Relaxed structures: P4/mmm NbIr(110) on I4/mmm Sr2TiO4(001)

1 cell of NbIr(110) on 1 of Sr2TiO4(001), with [1-10] along [010]; the film is strained by +0.6% and −3.8% in the plane and +2.5% along its normal. The learned potential PET-MAD placed the film on the substrate, for up to three pairs of terminations. DFT then relaxed up to 6 Å on each side of the interface, with the rest of the substrate held and the rest of the film rigid, and the same atoms of each slab alone.

The interface (6 Ir, 6 Nb, 12 O, 6 Sr and 3 Ti atoms), relaxed in r2SCAN+rVV10:
33
Lattice="3.8813 0 0 0 3.8813 0 0 0 43.2" pbc="T T F"
O 3.874 3.88 6.832
Sr 1.946 1.946 6.998
Ti 0.002 0.004 8.772
O 1.937 0.001 8.786
O 3.878 1.942 8.784
Sr 1.942 1.944 10.63
O 3.876 0.001 10.785
O 1.941 1.941 13.098
Sr 0 0 13.257
O 1.941 0 15.088
O 0 1.941 15.088
Ti 1.941 1.941 15.088
Sr 0 0 16.918
O 1.941 1.941 17.077
O 0.003 0.004 19.392
Sr 1.943 1.939 19.551
Ti 0.003 3.878 21.299
O 0.003 1.941 21.392
O 1.944 3.874 21.393
Sr 1.944 1.927 23.133
O 0.004 0.025 23.513
Nb 0.005 3.803 25.497
Ir 1.945 2.144 26.094
Ir 0.005 1.766 27.993
Nb 1.946 3.867 28.011
Ir 1.946 1.89 30.066
Nb 0.005 3.786 30.114
Ir 0.005 1.857 32.152
Nb 1.944 3.802 32.154
Ir 1.948 1.855 34.227
Nb 0.006 3.799 34.224
Ir 0.01 1.854 36.219
Nb 1.963 3.814 36.337

The strained slab of P4/mmm NbIr(110) alone (6 Ir and 6 Nb atoms), relaxed in r2SCAN+rVV10:
12
Lattice="3.8813 0 0 0 3.8813 0 0 0 24" pbc="T T F"
Nb 0.012 0.062 6.763
Ir 1.944 1.823 6.912
Ir 0.005 1.859 8.885
Nb 1.946 3.789 8.919
Ir 1.944 1.859 10.964
Nb 0.002 3.803 10.956
Ir 0.004 1.862 13.038
Nb 1.942 3.807 13.04
Ir 1.947 1.86 15.113
Nb 0.004 3.804 15.11
Ir 0.009 1.859 17.105
Nb 1.961 3.819 17.223
